Relaxed structures: Pnma Ni2Si(001) on P63/mmc Cr2AlC(0001)

3 cells of Ni2Si(001) on 8 of Cr2AlC(0001), with [100] along [1-100]; the film is strained by +1.8% and −0.4% in the plane and −0.5% along its normal. The learned potential PET-MAD placed the film on the substrate, for up to three pairs of terminations. DFT then relaxed up to 6 Å on each side of the interface, with the rest of the substrate held and the rest of the film rigid, and the same atoms of each slab alone.

The interface (16 Al, 16 C, 32 Cr, 48 Ni and 24 Si atoms), relaxed in r2SCAN+rVV10:
136
Lattice="0 4.8917 0 -11.2969 0 0 0 0 38.4" pbc="T T F"
Al -8.477 1.637 6.582
Al -5.653 1.637 6.582
Al -2.829 1.637 6.582
Al -0.005 1.637 6.582
Al -9.89 4.082 6.582
Al -7.065 4.082 6.582
Al -4.241 4.082 6.582
Al -1.417 4.082 6.582
Cr -9.885 0.818 8.758
Cr -7.061 0.818 8.758
Cr -4.237 0.818 8.758
Cr -1.412 0.818 8.758
Cr -8.473 3.264 8.758
Cr -5.649 3.264 8.758
Cr -2.824 3.264 8.758
Cr 0 3.264 8.758
C -8.473 0.004 9.816
C -5.649 0.004 9.816
C -2.824 0.004 9.816
C 0 0.004 9.816
C -9.885 2.45 9.816
C -7.061 2.45 9.816
C -4.236 2.45 9.816
C -1.412 2.45 9.816
Cr -8.472 1.633 10.897
Cr -5.647 1.633 10.897
Cr -2.823 1.633 10.897
Cr 0.001 1.633 10.897
Cr -9.884 4.079 10.897
Cr -7.06 4.079 10.897
Cr -4.235 4.079 10.897
Cr -1.411 4.079 10.897
Al -9.875 0.818 12.975
Al -7.06 0.813 12.986
Al -4.244 0.818 12.974
Al -1.411 0.814 12.967
Al -11.292 3.26 12.968
Al -8.462 3.257 12.985
Al -5.657 3.257 12.985
Al -2.827 3.26 12.968
Cr -2.821 1.617 15.045
Cr -0.002 1.617 15.046
Cr -8.463 1.633 15.094
Cr -5.657 1.633 15.093
Cr -9.87 4.07 15.055
Cr -7.06 4.068 15.092
Cr -4.249 4.07 15.054
Cr -1.411 4.073 15.051
C -1.411 2.414 16.105
C -9.879 2.467 16.123
C -4.24 2.466 16.123
C -2.811 4.886 16.105
C -0.012 4.886 16.106
C -7.06 2.49 16.179
C -8.483 4.872 16.175
C -5.636 4.872 16.175
Cr -9.936 0.82 17.13
Cr -7.059 0.818 17.135
Cr -4.184 0.821 17.132
Cr -2.811 3.236 17.133
Cr -0.011 3.236 17.135
Cr -1.413 0.832 17.247
Cr -8.483 3.259 17.292
Cr -5.637 3.257 17.288
Si -7.052 4.318 19.047
Si -10.604 4.412 19.018
Si -3.491 4.419 19.019
Ni -10.798 1.935 19.242
Ni -3.3 1.938 19.241
Ni -7.05 1.922 19.31
Ni -1.401 3.67 19.74
Ni -5.207 3.533 20.149
Ni -8.891 3.531 20.154
Si -8.943 1.252 20.392
Si -5.155 1.254 20.392
Si -1.401 1.393 20.379
Ni -10.855 0.152 21.14
Ni -3.244 0.153 21.142
Ni -7.048 0.172 21.178
Ni -10.83 2.603 21.693
Ni -3.269 2.603 21.693
Ni -7.048 2.603 21.761
Si -1.401 3.815 22.238
Si -8.942 3.816 22.399
Si -5.156 3.816 22.396
Ni -8.942 1.197 22.707
Ni -5.155 1.197 22.707
Ni -1.401 1.201 22.69
Ni -10.846 4.385 23.56
Ni -7.049 4.39 23.585
Ni -3.253 4.385 23.56
Si -10.821 1.768 23.916
Si -7.049 1.756 23.928
Si -3.277 1.768 23.916
Ni -8.932 2.982 24.577
Ni -5.166 2.982 24.577
Ni -1.401 2.982 24.577
Ni -8.932 0.536 25.18
Ni -5.166 0.536 25.18
Ni -1.401 0.536 25.18
Si -10.815 4.208 25.829
Si -7.049 4.208 25.829
Si -3.284 4.208 25.829
Ni -10.815 1.934 26.206
Ni -7.049 1.934 26.206
Ni -3.283 1.934 26.206
Ni -8.932 3.592 27.025
Ni -5.167 3.592 27.025
Ni -1.401 3.592 27.025
Si -8.931 1.3 27.377
Si -5.166 1.3 27.377
Si -1.4 1.3 27.377
Ni -10.816 0.073 28.067
Ni -7.051 0.073 28.067
Ni -3.285 0.073 28.067
Ni -10.815 2.523 28.653
Ni -7.049 2.523 28.653
Ni -3.283 2.523 28.653
Si -8.931 3.748 29.301
Si -5.165 3.748 29.301
Si -1.4 3.748 29.301
Ni -8.933 1.12 29.596
Ni -5.167 1.12 29.596
Ni -1.402 1.12 29.596
Ni -10.815 4.314 30.544
Ni -7.049 4.314 30.544
Ni -3.283 4.314 30.544
Si -10.815 1.679 31.065
Si -7.049 1.679 31.065
Si -3.284 1.679 31.065
Ni -8.933 2.924 31.391
Ni -5.167 2.924 31.391
Ni -1.401 2.924 31.391
Ni -8.931 0.447 31.828
Ni -5.165 0.447 31.828
Ni -1.399 0.447 31.828

The strained slab of Pnma Ni2Si(001) alone (48 Ni and 24 Si atoms), relaxed in r2SCAN+rVV10:
72
Lattice="0 4.8917 0 -11.2969 0 0 0 0 25.92" pbc="T T F"
Si -10.816 4.316 6.515
Si -7.051 4.316 6.515
Si -3.285 4.316 6.515
Ni -10.816 1.915 6.842
Ni -7.051 1.915 6.842
Ni -3.285 1.915 6.842
Ni -8.934 3.545 7.582
Ni -5.168 3.545 7.582
Ni -1.403 3.545 7.582
Si -8.934 1.249 7.903
Si -5.168 1.249 7.903
Si -1.403 1.249 7.903
Ni -10.817 0.124 8.672
Ni -7.051 0.124 8.672
Ni -3.285 0.124 8.672
Ni -10.817 2.589 9.246
Ni -7.051 2.589 9.246
Ni -3.286 2.589 9.246
Si -8.934 3.813 9.873
Si -5.168 3.813 9.873
Si -1.403 3.813 9.873
Ni -8.934 1.204 10.226
Ni -5.168 1.204 10.226
Ni -1.403 1.204 10.226
Ni -10.817 4.4 11.096
Ni -7.051 4.4 11.096
Ni -3.286 4.4 11.096
Si -10.817 1.774 11.451
Si -7.051 1.774 11.451
Si -3.286 1.774 11.451
Ni -8.934 3 12.103
Ni -5.169 3 12.103
Ni -1.403 3 12.103
Ni -8.934 0.554 12.706
Ni -5.169 0.554 12.706
Ni -1.403 0.554 12.706
Si -10.817 4.226 13.356
Si -7.052 4.226 13.356
Si -3.286 4.226 13.356
Ni -10.817 1.952 13.733
Ni -7.052 1.952 13.733
Ni -3.286 1.952 13.733
Ni -8.935 3.61 14.552
Ni -5.169 3.61 14.552
Ni -1.404 3.61 14.552
Si -8.934 1.318 14.904
Si -5.168 1.318 14.904
Si -1.403 1.318 14.904
Ni -10.819 0.091 15.594
Ni -7.053 0.091 15.594
Ni -3.288 0.091 15.594
Ni -10.817 2.542 16.18
Ni -7.052 2.542 16.18
Ni -3.286 2.542 16.18
Si -8.933 3.766 16.828
Si -5.168 3.766 16.828
Si -1.402 3.766 16.828
Ni -8.935 1.138 17.122
Ni -5.17 1.138 17.122
Ni -1.404 1.138 17.122
Ni -10.817 4.332 18.071
Ni -7.051 4.332 18.071
Ni -3.286 4.332 18.071
Si -10.817 1.698 18.592
Si -7.052 1.698 18.592
Si -3.286 1.698 18.592
Ni -8.935 2.942 18.918
Ni -5.17 2.942 18.918
Ni -1.404 2.942 18.918
Ni -8.933 0.465 19.355
Ni -5.168 0.465 19.355
Ni -1.402 0.465 19.355

The interface (16 Al, 16 C, 32 Cr, 48 Ni and 24 Si atoms), relaxed in r2SCAN+rVV10:
136
Lattice="0 4.8917 0 -11.2969 0 0 0 0 38.4" pbc="T T F"
Al -8.477 1.637 6.623
Al -5.653 1.637 6.623
Al -2.829 1.637 6.623
Al -0.005 1.637 6.623
Al -9.89 4.082 6.623
Al -7.065 4.082 6.623
Al -4.241 4.082 6.623
Al -1.417 4.082 6.623
Cr -9.885 0.818 8.799
Cr -7.061 0.818 8.799
Cr -4.237 0.818 8.799
Cr -1.412 0.818 8.799
Cr -8.473 3.264 8.799
Cr -5.649 3.264 8.799
Cr -2.824 3.264 8.799
Cr 0 3.264 8.799
C -8.473 0.004 9.856
C -5.649 0.004 9.856
C -2.824 0.004 9.856
C 0 0.004 9.856
C -9.885 2.45 9.856
C -7.061 2.45 9.856
C -4.236 2.45 9.856
C -1.412 2.45 9.856
Cr -8.472 1.633 10.938
Cr -5.647 1.633 10.938
Cr -2.823 1.633 10.938
Cr 0.001 1.633 10.938
Cr -9.884 4.079 10.938
Cr -7.06 4.079 10.938
Cr -4.235 4.079 10.938
Cr -1.411 4.079 10.938
Al -9.886 0.805 13.032
Al -7.073 0.82 13.017
Al -4.235 0.822 13.006
Al -1.401 0.817 13.02
Al -11.287 3.246 13.025
Al -8.485 3.248 13.023
Al -5.654 3.264 13.006
Al -2.818 3.26 13.008
Cr -5.647 1.633 15.085
Cr -2.825 1.63 15.096
Cr -9.888 4.049 15.131
Cr -7.084 4.074 15.083
Cr -4.233 4.091 15.072
Cr -1.393 4.066 15.089
Cr -11.284 1.621 15.154
Cr -8.491 1.622 15.15
C -5.648 0.024 16.119
C -2.827 0.017 16.132
C -7.066 2.441 16.167
C -4.237 2.433 16.164
C -1.407 2.443 16.18
C -9.887 2.46 16.246
C -0.004 4.845 16.211
C -8.474 4.863 16.209
Cr -5.652 3.292 17.12
Cr -2.824 3.288 17.14
Cr -9.897 0.77 17.215
Cr -7.032 0.789 17.22
Cr -1.428 0.779 17.213
Cr -4.245 0.805 17.291
Cr -0.032 3.246 17.337
Cr -8.438 3.26 17.299
Ni -2.297 2.029 19.047
Ni -6.006 2.027 19.053
Ni -9.771 2.084 19.089
Si -9.79 4.314 19.211
Si -5.995 4.432 19.172
Si -2.288 4.4 19.185
Ni -0.365 0.638 19.818
Ni -7.916 0.649 19.879
Ni -4.141 0.697 19.991
Ni -7.896 3.125 20.414
Ni -0.389 3.109 20.411
Ni -4.143 3.162 20.386
Si -9.791 1.882 21.248
Si -6.022 1.909 21.237
Si -2.264 1.907 21.234
Ni -9.793 4.472 21.502
Ni -6.027 4.466 21.5
Ni -2.257 4.471 21.502
Ni -7.9 1.248 22.348
Ni -0.385 1.244 22.335
Ni -4.144 1.26 22.377
Si -7.913 3.858 22.69
Si -4.141 3.857 22.686
Si -0.375 3.856 22.689
Ni -9.793 2.67 23.405
Ni -6.029 2.676 23.406
Ni -2.256 2.673 23.404
Ni -9.792 0.216 23.976
Ni -6.026 0.216 23.975
Ni -2.26 0.215 23.976
Si -7.909 1.438 24.625
Si -4.143 1.438 24.625
Si -0.377 1.438 24.625
Ni -7.909 3.713 25.002
Ni -4.143 3.713 25.002
Ni -0.377 3.713 25.002
Ni -9.791 2.022 25.828
Ni -6.026 2.022 25.828
Ni -2.26 2.022 25.828
Si -9.792 4.296 26.204
Si -6.026 4.296 26.204
Si -2.26 4.296 26.204
Ni -7.909 0.624 26.854
Ni -4.143 0.624 26.854
Ni -0.377 0.624 26.854
Ni -7.907 3.063 27.408
Ni -4.142 3.063 27.408
Ni -0.376 3.063 27.408
Si -9.789 1.889 28.136
Si -6.023 1.889 28.136
Si -2.258 1.889 28.136
Ni -9.789 4.458 28.464
Ni -6.024 4.458 28.464
Ni -2.258 4.458 28.464
Ni -7.908 1.254 29.278
Ni -4.142 1.254 29.278
Ni -0.377 1.254 29.278
Si -7.907 3.8 29.613
Si -4.141 3.8 29.613
Si -0.375 3.8 29.613
Ni -9.791 2.61 30.484
Ni -6.025 2.61 30.484
Ni -2.26 2.61 30.484
Ni -9.791 0.203 30.853
Ni -6.025 0.203 30.853
Ni -2.26 0.203 30.853
Si -7.907 1.392 31.564
Si -4.142 1.392 31.564
Si -0.376 1.392 31.564
Ni -7.907 3.751 31.772
Ni -4.141 3.751 31.772
Ni -0.375 3.751 31.772

The strained slab of Pnma Ni2Si(001) alone (48 Ni and 24 Si atoms), relaxed in r2SCAN+rVV10:
72
Lattice="0 4.8917 0 -11.2969 0 0 0 0 25.92" pbc="T T F"
Ni -9.796 2.046 6.58
Ni -6.03 2.046 6.58
Ni -2.264 2.046 6.58
Si -9.796 4.38 6.806
Si -6.03 4.38 6.806
Si -2.264 4.38 6.806
Ni -7.913 0.673 7.484
Ni -4.147 0.673 7.484
Ni -0.381 0.672 7.484
Ni -7.913 3.156 7.878
Ni -4.147 3.156 7.878
Ni -0.381 3.156 7.879
Si -9.795 1.894 8.737
Si -6.03 1.894 8.737
Si -2.264 1.894 8.737
Ni -9.795 4.463 9.099
Ni -6.03 4.463 9.099
Ni -2.264 4.463 9.099
Ni -7.913 1.241 9.893
Ni -4.147 1.241 9.893
Ni -0.382 1.241 9.893
Si -7.913 3.834 10.249
Si -4.147 3.834 10.248
Si -0.381 3.834 10.249
Ni -9.796 2.642 10.929
Ni -6.03 2.642 10.929
Ni -2.264 2.642 10.929
Ni -9.796 0.194 11.541
Ni -6.03 0.194 11.541
Ni -2.265 0.194 11.541
Si -7.913 1.413 12.172
Si -4.148 1.413 12.172
Si -0.382 1.413 12.172
Ni -7.913 3.688 12.549
Ni -4.147 3.688 12.549
Ni -0.382 3.688 12.549
Ni -9.796 1.997 13.375
Ni -6.03 1.997 13.375
Ni -2.265 1.997 13.375
Si -9.796 4.271 13.752
Si -6.03 4.271 13.752
Si -2.265 4.271 13.752
Ni -7.913 0.599 14.402
Ni -4.147 0.599 14.402
Ni -0.382 0.599 14.402
Ni -7.912 3.038 14.955
Ni -4.146 3.038 14.955
Ni -0.38 3.038 14.955
Si -9.794 1.864 15.684
Si -6.028 1.864 15.684
Si -2.262 1.864 15.684
Ni -9.794 4.433 16.011
Ni -6.028 4.433 16.011
Ni -2.263 4.433 16.011
Ni -7.912 1.229 16.826
Ni -4.147 1.229 16.826
Ni -0.381 1.229 16.826
Si -7.911 3.775 17.16
Si -4.145 3.775 17.16
Si -0.38 3.775 17.16
Ni -9.795 2.585 18.032
Ni -6.029 2.585 18.032
Ni -2.264 2.585 18.032
Ni -9.795 0.178 18.401
Ni -6.03 0.178 18.401
Ni -2.264 0.178 18.401
Si -7.912 1.367 19.111
Si -4.146 1.367 19.111
Si -0.38 1.367 19.111
Ni -7.911 3.726 19.32
Ni -4.146 3.726 19.32
Ni -0.38 3.726 19.32

The interface (16 Al, 16 C, 32 Cr, 48 Ni and 24 Si atoms), relaxed in r2SCAN+rVV10:
136
Lattice="0 4.8917 0 -11.2969 0 0 0 0 38.4" pbc="T T F"
Al -8.477 1.637 6.589
Al -5.653 1.637 6.589
Al -2.829 1.637 6.589
Al -0.005 1.637 6.589
Al -9.89 4.082 6.589
Al -7.065 4.082 6.589
Al -4.241 4.082 6.589
Al -1.417 4.082 6.589
Cr -9.885 0.818 8.765
Cr -7.061 0.818 8.765
Cr -4.237 0.818 8.765
Cr -1.412 0.818 8.765
Cr -8.473 3.264 8.765
Cr -5.649 3.264 8.765
Cr -2.824 3.264 8.765
Cr 0 3.264 8.765
C -8.473 0.004 9.822
C -5.649 0.004 9.822
C -2.824 0.004 9.822
C 0 0.004 9.822
C -9.885 2.45 9.822
C -7.061 2.45 9.822
C -4.236 2.45 9.822
C -1.412 2.45 9.822
Cr -8.472 1.633 10.904
Cr -5.647 1.633 10.904
Cr -2.823 1.633 10.904
Cr 0.001 1.633 10.904
Cr -9.884 4.079 10.904
Cr -7.06 4.079 10.904
Cr -4.235 4.079 10.904
Cr -1.411 4.079 10.904
Al -5.648 3.282 12.934
Al -9.911 0.8 13.014
Al -7.105 0.82 12.952
Al -4.191 0.82 12.952
Al -1.385 0.8 13.014
Al -8.519 3.248 12.977
Al -2.777 3.248 12.977
Al 0.001 3.244 13.028
Cr -5.648 1.635 14.912
Cr -7.113 4.051 14.993
Cr -4.184 4.05 14.993
Cr -8.507 1.633 15.08
Cr -2.79 1.633 15.08
Cr 0 1.632 15.207
Cr -9.919 4.075 15.166
Cr -1.377 4.074 15.166
C -5.648 4.83 15.904
C -7.063 2.442 16.061
C -4.234 2.442 16.061
C -8.441 4.867 16.144
C -2.856 4.867 16.144
C 0 0.008 16.305
C -9.88 2.478 16.264
C -1.417 2.478 16.264
Cr -6.926 0.803 17.021
Cr -4.371 0.803 17.021
Cr -5.648 3.225 17.059
Cr -9.766 0.829 17.245
Cr -1.531 0.829 17.245
Cr -8.434 3.245 17.278
Cr -2.862 3.245 17.278
Cr 0 3.283 17.438
Ni -7.772 0.746 19.032
Ni -3.526 0.746 19.032
Ni -0.001 0.726 19.033
Si -5.649 4.534 19.079
Si -9.51 4.29 19.253
Si -1.789 4.29 19.253
Ni -5.649 2.092 19.43
Ni -9.495 2.151 19.653
Ni -1.804 2.151 19.653
Ni -7.476 3.714 20.405
Ni -3.823 3.714 20.404
Ni -0.001 3.729 20.578
Si -7.496 1.616 21.013
Si -3.803 1.616 21.013
Si -0.001 1.573 21.059
Ni -5.65 0.255 21.433
Ni -9.364 0.268 21.47
Ni -1.936 0.268 21.47
Ni -5.65 2.709 22.105
Ni -9.41 2.713 22.171
Ni -1.89 2.713 22.171
Si -7.527 3.968 22.718
Si -3.773 3.968 22.718
Si -0.002 3.96 22.812
Ni -7.522 1.321 23.216
Ni -3.777 1.321 23.216
Ni -0.002 1.304 23.241
Ni -9.396 4.545 23.988
Ni -5.65 4.537 23.965
Ni -1.904 4.545 23.988
Si -9.416 1.941 24.381
Si -5.65 1.941 24.381
Si -1.884 1.941 24.381
Ni -7.533 3.16 25.031
Ni -3.767 3.16 25.031
Ni -0.002 3.16 25.031
Ni -7.533 0.714 25.634
Ni -3.767 0.714 25.634
Ni -0.002 0.714 25.634
Si -9.415 4.387 26.284
Si -5.65 4.387 26.284
Si -1.884 4.387 26.284
Ni -9.416 2.113 26.661
Ni -5.65 2.113 26.661
Ni -1.884 2.113 26.661
Ni -7.534 3.775 27.481
Ni -3.768 3.775 27.481
Ni -0.003 3.775 27.481
Si -7.534 1.488 27.875
Si -3.768 1.488 27.875
Si -0.002 1.488 27.875
Ni -9.417 0.277 28.511
Ni -5.651 0.277 28.511
Ni -1.885 0.277 28.511
Ni -9.419 2.717 29.06
Ni -5.653 2.717 29.06
Ni -1.888 2.717 29.06
Si -7.534 3.953 29.745
Si -3.768 3.953 29.745
Si -0.003 3.953 29.745
Ni -7.535 1.284 30.179
Ni -3.769 1.284 30.179
Ni -0.003 1.284 30.179
Ni -9.419 4.584 30.954
Ni -5.653 4.584 30.954
Ni -1.887 4.584 30.954
Si -9.417 2.019 31.33
Si -5.651 2.019 31.33
Si -1.886 2.019 31.33
Ni -7.534 3.165 31.815
Ni -3.769 3.165 31.815
Ni -0.003 3.165 31.815

The strained slab of Pnma Ni2Si(001) alone (48 Ni and 24 Si atoms), relaxed in r2SCAN+rVV10:
72
Lattice="0 4.8917 0 -11.2969 0 0 0 0 26.88" pbc="T T F"
Ni -7.537 0.77 6.959
Ni -3.771 0.77 6.959
Ni -0.006 0.77 6.959
Si -9.42 4.488 7.409
Si -5.654 4.488 7.409
Si -1.889 4.488 7.409
Ni -9.42 2.187 7.824
Ni -5.654 2.187 7.824
Ni -1.888 2.187 7.824
Ni -7.537 3.775 8.589
Ni -3.771 3.775 8.589
Ni -0.006 3.775 8.589
Si -7.537 1.557 9.023
Si -3.771 1.557 9.023
Si -0.005 1.557 9.023
Ni -9.419 0.302 9.69
Ni -5.654 0.302 9.69
Ni -1.888 0.302 9.69
Ni -9.42 2.76 10.269
Ni -5.654 2.76 10.269
Ni -1.889 2.76 10.269
Si -7.537 4.002 10.887
Si -3.771 4.002 10.887
Si -0.006 4.002 10.887
Ni -7.537 1.371 11.286
Ni -3.771 1.371 11.286
Ni -0.006 1.371 11.286
Ni -9.42 4.577 12.121
Ni -5.654 4.577 12.121
Ni -1.889 4.577 12.121
Si -9.42 1.961 12.487
Si -5.654 1.961 12.487
Si -1.888 1.961 12.487
Ni -7.537 3.18 13.137
Ni -3.771 3.18 13.137
Ni -0.006 3.18 13.137
Ni -7.537 0.734 13.74
Ni -3.771 0.734 13.74
Ni -0.006 0.734 13.74
Si -9.42 4.406 14.39
Si -5.654 4.406 14.39
Si -1.888 4.406 14.39
Ni -9.42 2.132 14.766
Ni -5.654 2.132 14.766
Ni -1.888 2.132 14.766
Ni -7.538 3.795 15.587
Ni -3.772 3.795 15.587
Ni -0.007 3.795 15.587
Si -7.538 1.508 15.981
Si -3.772 1.508 15.981
Si -0.006 1.508 15.981
Ni -9.421 0.297 16.617
Ni -5.655 0.297 16.617
Ni -1.889 0.297 16.617
Ni -9.423 2.736 17.166
Ni -5.657 2.736 17.166
Ni -1.892 2.736 17.166
Si -7.538 3.973 17.851
Si -3.773 3.973 17.851
Si -0.007 3.973 17.851
Ni -7.539 1.304 18.285
Ni -3.773 1.304 18.285
Ni -0.008 1.304 18.285
Ni -9.423 4.604 19.059
Ni -5.657 4.604 19.059
Ni -1.891 4.604 19.059
Si -9.421 2.039 19.436
Si -5.656 2.039 19.436
Si -1.89 2.039 19.436
Ni -7.538 3.185 19.921
Ni -3.773 3.185 19.921
Ni -0.007 3.185 19.921
